Relaxed crystal structures

Ag2ZnI4 (Pmn21), relaxed in r2SCAN:
{"group": "Pmn2_1", "cell": {"a": 9.095, "b": 7.688, "c": 7.329}, "sites": [["Ag", "4b", 0.2463, 0.1801, 0], ["Zn", "2a", 0, 0.6752, 0.0037], ["I", "2a", 0, 0.3599, 0.1456], ["I", "2a", 0, 0.6531, 0.6462], ["I", "4b", 0.2446, 0.8241, 0.112]]}

K2ZnI4 (P21), relaxed in r2SCAN:
{"group": "P2_1", "cell": {"a": 7.882, "b": 8.238, "c": 9.517, "beta": 107.79}, "sites": [["K", "2a", 0.7776, 0.22, 0.4455], ["K", "2a", 0.2555, 0.7145, 0.0646], ["Zn", "2a", 0.2219, 0.2642, 0.3018], ["I", "2a", 0.407, 0.2977, 0.5794], ["I", "2a", 0.4168, 0.2919, 0.1239], ["I", "2a", 0.9765, 0.4939, 0.2355], ["I", "2a", 0.0351, 0.9957, 0.2519]]}

Tl2ZnI4 (P21), relaxed in r2SCAN:
{"group": "P2_1", "cell": {"a": 7.832, "b": 8.169, "c": 9.411, "beta": 107.75}, "sites": [["Tl", "2a", 0.77, 0.225, 0.4448], ["Tl", "2a", 0.2498, 0.7116, 0.064], ["Zn", "2a", 0.2188, 0.2727, 0.3005], ["I", "2a", 0.4063, 0.3072, 0.5808], ["I", "2a", 0.4156, 0.2998, 0.1211], ["I", "2a", 0.972, 0.5041, 0.232], ["I", "2a", 0.0308, 1.0022, 0.2493]]}

K2CdI4 (P21), relaxed in r2SCAN:
{"group": "P2_1", "cell": {"a": 8.145, "b": 8.373, "c": 9.463, "beta": 107.25}, "sites": [["K", "2a", 0.774, 0.21, 0.4415], ["K", "2a", 0.2413, 0.7001, 0.0587], ["Cd", "2a", 0.2351, 0.2512, 0.3081], ["I", "2a", 0.4332, 0.3064, 0.6002], ["I", "2a", 0.4307, 0.2941, 0.1132], ["I", "2a", 0.9731, 0.4876, 0.239], ["I", "2a", 0.0283, 0.9776, 0.2551]]}

Na2ZnI4 (P21), relaxed in PBE:
{"group": "P2_1", "cell": {"a": 7.663, "b": 8.899, "c": 9.043, "beta": 109.22}, "sites": [["Na", "2a", 0.7292, 0.2, 0.4469], ["Na", "2a", 0.3155, 0.6585, 0.0651], ["Zn", "2a", 0.2142, 0.3239, 0.3077], ["I", "2a", 0.4453, 0.3507, 0.6005], ["I", "2a", 0.4386, 0.3191, 0.1297], ["I", "2a", 1.0214, 0.5732, 0.2298], ["I", "2a", 0.0003, 1.0894, 0.2668]]}

Na2BeI4 (P21), relaxed in r2SCAN:
{"group": "P2_1", "cell": {"a": 7.501, "b": 7.935, "c": 8.731, "beta": 104.11}, "sites": [["Na", "2a", 0.7566, 0.165, 0.4567], ["Na", "2a", 0.2586, 0.8068, 0.0699], ["Be", "2a", 0.243, 0.2323, 0.3021], ["I", "2a", 0.411, 0.2679, 0.5739], ["I", "2a", 0.4464, 0.184, 0.1245], ["I", "2a", 1.0527, 0.4784, 0.2132], ["I", "2a", 0.0395, -0.0078, 0.2916]]}

K2GeI4 (Pba2), relaxed in PBE:
{"group": "Pba2", "cell": {"a": 8.878, "b": 14.306, "c": 4.921}, "sites": [["K", "4c", 0.103, 0.3129, 0.5], ["Ge", "2a", 0, 0, 0.0714], ["I", "4c", 0.2221, 0.0464, 0.4648], ["I", "4c", 0.3859, 0.3009, 0.0043]]}

Ag2HgI4 (P21), relaxed in r2SCAN:
{"group": "P2_1", "cell": {"a": 9.08, "b": 7.381, "c": 9.215, "beta": 119.23}, "sites": [["Ag", "2a", 0.5813, 0.11, 0.9111], ["Ag", "2a", 0.6245, 0.8338, 0.5145], ["Hg", "2a", 0.0773, 0.0782, 0.9012], ["I", "2a", 0.0756, 0.4938, 0.9004], ["I", "2a", 0.5744, 0.5023, 0.892], ["I", "2a", 0.6101, 0.4761, 0.4121], ["I", "2a", 0.0764, 0.4976, 0.4281]]}

Ag2HgI4 (P21/m), relaxed in r2SCAN:
{"group": "P2_1/m", "cell": {"a": 9.167, "b": 6.997, "c": 9.816, "beta": 122.34}, "sites": [["Ag", "2e", 0.569, 0.25, 0.8939], ["Ag", "2e", 0.6134, 0.25, 0.4541], ["Hg", "2e", 0.0602, 0.25, 0.8994], ["I", "2e", 0.0631, 0.75, 0.9012], ["I", "2e", 0.5616, 0.75, 0.9003], ["I", "2e", 0.6046, 0.75, 0.4355], ["I", "2e", 0.0334, 0.75, 0.4103]]}

Ag2HgI4 (P21), relaxed in r2SCAN:
{"group": "P2_1", "cell": {"a": 9.003, "b": 7.487, "c": 9.526, "beta": 122.07}, "sites": [["Ag", "2a", 0.569, 0.1, 0.9033], ["Ag", "2a", 0.5695, 0.1088, 0.416], ["Hg", "2a", 0.0025, 0.9842, 0.8645], ["I", "2a", 0.0662, 0.4843, 0.8939], ["I", "2a", 0.5952, 0.4843, 0.9246], ["I", "2a", 0.5936, 0.4842, 0.4223], ["I", "2a", 0.0791, 0.4756, 0.446]]}

Ag2HgI4 (P21), relaxed in r2SCAN:
{"group": "P2_1", "cell": {"a": 9.091, "b": 7.426, "c": 7.901, "beta": 89.52}, "sites": [["Ag", "2a", 0.7345, 0.115, 0.691], ["Ag", "2a", 0.5038, 0.8342, 0.1413], ["Hg", "2a", 0.0014, 0.0767, 0.172], ["I", "2a", -0.0068, 0.4825, 0.1763], ["I", "2a", 0.7411, 0.4963, 0.6543], ["I", "2a", 0.5256, 0.4577, 0.1889], ["I", "2a", 0.2542, 0.4734, 0.6575]]}

Ag2HgI4 (P21), relaxed in r2SCAN:
{"group": "P2_1", "cell": {"a": 9.203, "b": 7.454, "c": 7.981, "beta": 90.98}, "sites": [["Ag", "2a", 0.026, 0.123, 0.1646], ["Ag", "2a", 0.5366, 0.8995, 0.1516], ["Hg", "2a", 0.7664, 0.1233, 0.6679], ["I", "2a", -0.023, 0.4977, 0.1708], ["I", "2a", 0.7212, 0.4997, 0.664], ["I", "2a", 0.4977, 0.5056, 0.1819], ["I", "2a", 0.2106, 0.4671, 0.6567]]}

Ag2HgI4 (Pmn21), relaxed in r2SCAN:
{"group": "Pmn2_1", "cell": {"a": 9.833, "b": 7.512, "c": 7.285}, "sites": [["Ag", "4b", 0.2453, 0.1239, 0.9], ["Hg", "2a", 0, 0.623, 0.122], ["I", "2a", 0, 0.2512, 1.062], ["I", "2a", 0, 0.7182, 0.5129], ["I", "4b", 0.2548, 0.7647, 0.0189]]}
